Relaxed structures: P63/mmc Er(0001) on P63/mmc WS2(0001)

3 cells of Er(0001) on 4 of WS2(0001), with [01-10] along [11-20]; the film is strained by +2.5% and +2.5% in the plane and −1.7% along its normal. The learned potential PET-MAD placed the film on the substrate, for up to three pairs of terminations. DFT then relaxed up to 6 Å on each side of the interface, with the rest of the substrate held and the rest of the film rigid, and the same atoms of each slab alone.

The strained slab of P63/mmc Er(0001) alone (Er15), relaxed in r2SCAN+rVV10:
15
Lattice="6.3348 0 0 -3.1674 5.4861 0 0 0 25.6" pbc="T T F"
Er 1.573 0.909 7.413
Er 4.74 2.738 7.414
Er 1.573 4.567 7.413
Er -0.528 0.928 10.072
Er 2.639 2.757 10.072
Er -0.528 4.586 10.072
Er 1.583 0.927 12.81
Er -1.584 2.756 12.81
Er 1.583 4.585 12.81
Er -0.531 0.921 15.644
Er 2.636 2.749 15.644
Er -0.531 4.578 15.644
Er 1.582 0.914 18.364
Er 4.75 2.743 18.364
Er 1.582 4.572 18.364
